Relaxed crystal structures

Mn6ZnGaC2 (Fm-3m), relaxed in r2SCAN:
{"group": "Fm-3m", "cell": {"a": 7.95}, "sites": [["Mn", "24d", 0, 0.25, 0.25], ["Zn", "4a", 0, 0, 0], ["Ga", "4b", 0.5, 0.5, 0.5], ["C", "8c", 0.25, 0.25, 0.25]]}

Mn6CuZnC2 (Fm-3m), relaxed in r2SCAN:
{"group": "Fm-3m", "cell": {"a": 7.918}, "sites": [["Mn", "24d", 0, 0.25, 0.25], ["Zn", "4a", 0, 0, 0], ["Cu", "4b", 0.5, 0.5, 0.5], ["C", "8c", 0.25, 0.25, 0.25]]}

Mn6NiZnC2 (Fm-3m), relaxed in r2SCAN:
{"group": "Fm-3m", "cell": {"a": 7.85}, "sites": [["Mn", "24d", 0, 0.25, 0.25], ["Zn", "4a", 0, 0, 0], ["Ni", "4b", 0.5, 0.5, 0.5], ["C", "8c", 0.25, 0.25, 0.25]]}

Mn6CoZnC2 (Fm-3m), relaxed in r2SCAN:
{"group": "Fm-3m", "cell": {"a": 7.878}, "sites": [["Mn", "24d", 0, 0.25, 0.25], ["Zn", "4a", 0, 0, 0], ["Co", "4b", 0.5, 0.5, 0.5], ["C", "8c", 0.25, 0.25, 0.25]]}

Mn6AgZnC2 (Fm-3m), relaxed in r2SCAN:
{"group": "Fm-3m", "cell": {"a": 8.018}, "sites": [["Mn", "24d", 0, 0.25, 0.25], ["Zn", "4a", 0, 0, 0], ["Ag", "4b", 0.5, 0.5, 0.5], ["C", "8c", 0.25, 0.25, 0.25]]}

LiMn6ZnC2 (Imm2), relaxed in r2SCAN:
{"group": "Imm2", "cell": {"a": 5.789, "b": 7.944, "c": 5.583}, "sites": [["Li", "2a", 0, 0, 0], ["Mn", "2a", 0, 0, 0.4985], ["Mn", "2b", 0, 0.5, 0.5256], ["Mn", "8e", 0.2497, 0.2436, 0.2677], ["Zn", "2b", 0, 0.5, 0.0355], ["C", "4d", 0, 0.2482, 0.5189]]}

Mn6BeZnC2 (Fm-3m), relaxed in r2SCAN:
{"group": "Fm-3m", "cell": {"a": 7.884}, "sites": [["Mn", "24d", 0, 0.25, 0.25], ["Zn", "4a", 0, 0, 0], ["Be", "4b", 0.5, 0.5, 0.5], ["C", "8c", 0.25, 0.25, 0.25]]}

Mn2CoZnC (P4/mmm), relaxed in r2SCAN:
{"group": "P4/mmm", "cell": {"a": 3.989, "c": 3.706}, "sites": [["Mn", "2e", 0, 0.5, 0.5], ["Co", "1c", 0.5, 0.5, 0], ["Zn", "1a", 0, 0, 0], ["C", "1d", 0.5, 0.5, 0.5]]}

Mn4Fe3ZnC2 (I4/mmm), relaxed in r2SCAN:
{"group": "I4/mmm", "cell": {"a": 5.527, "c": 7.709}, "sites": [["Mn", "8f", 0.25, 0.25, 0.25], ["Fe", "4c", 0, 0.5, 0], ["Fe", "2b", 0, 0, 0.5], ["Zn", "2a", 0, 0, 0], ["C", "4d", 0, 0.5, 0.25]]}

Mn5Fe2ZnC2 (Immm), relaxed in r2SCAN:
{"group": "Immm", "cell": {"a": 5.511, "b": 5.6, "c": 7.815}, "sites": [["Mn", "8k", 0.25, 0.25, 0.25], ["Mn", "2b", 0, 0.5, 0.5], ["Fe", "2d", 0.5, 0, 0.5], ["Fe", "2c", 0.5, 0.5, 0], ["Zn", "2a", 0, 0, 0], ["C", "4j", 0.5, 0, 0.2506]]}

Mn4Fe3ZnC2 (R-3m), relaxed in r2SCAN:
{"group": "R-3m", "cell": {"a": 5.555, "c": 13.425}, "sites": [["Zn", "3a", 0, 0, 0], ["Mn", "3b", 0, 0, 0.5], ["Mn", "9e", 0.5, 0, 0], ["Fe", "9d", 0.5, 0, 0.5], ["C", "6c", 0, 0, 0.2465]]}

Mn4Fe3ZnC2 (P4/mmm), relaxed in r2SCAN:
{"group": "P4/mmm", "cell": {"a": 3.914, "c": 7.748}, "sites": [["Zn", "1a", 0, 0, 0], ["Fe", "1b", 0, 0, 0.5], ["Fe", "1c", 0.5, 0.5, 0], ["Fe", "1d", 0.5, 0.5, 0.5], ["Mn", "4i", 0, 0.5, 0.2539], ["C", "2h", 0.5, 0.5, 0.249]]}

Mn4Fe3ZnC2 (Pmmm), relaxed in r2SCAN:
{"group": "Pmmm", "cell": {"a": 3.809, "b": 4.005, "c": 7.736}, "sites": [["Zn", "1a", 0, 0, 0], ["Mn", "1c", 0, 0, 0.5], ["Fe", "1f", 0.5, 0.5, 0], ["Mn", "1h", 0.5, 0.5, 0.5], ["Fe", "2r", 0, 0.5, 0.2337], ["Mn", "2s", 0.5, 0, 0.2401], ["C", "2t", 0.5, 0.5, 0.247]]}
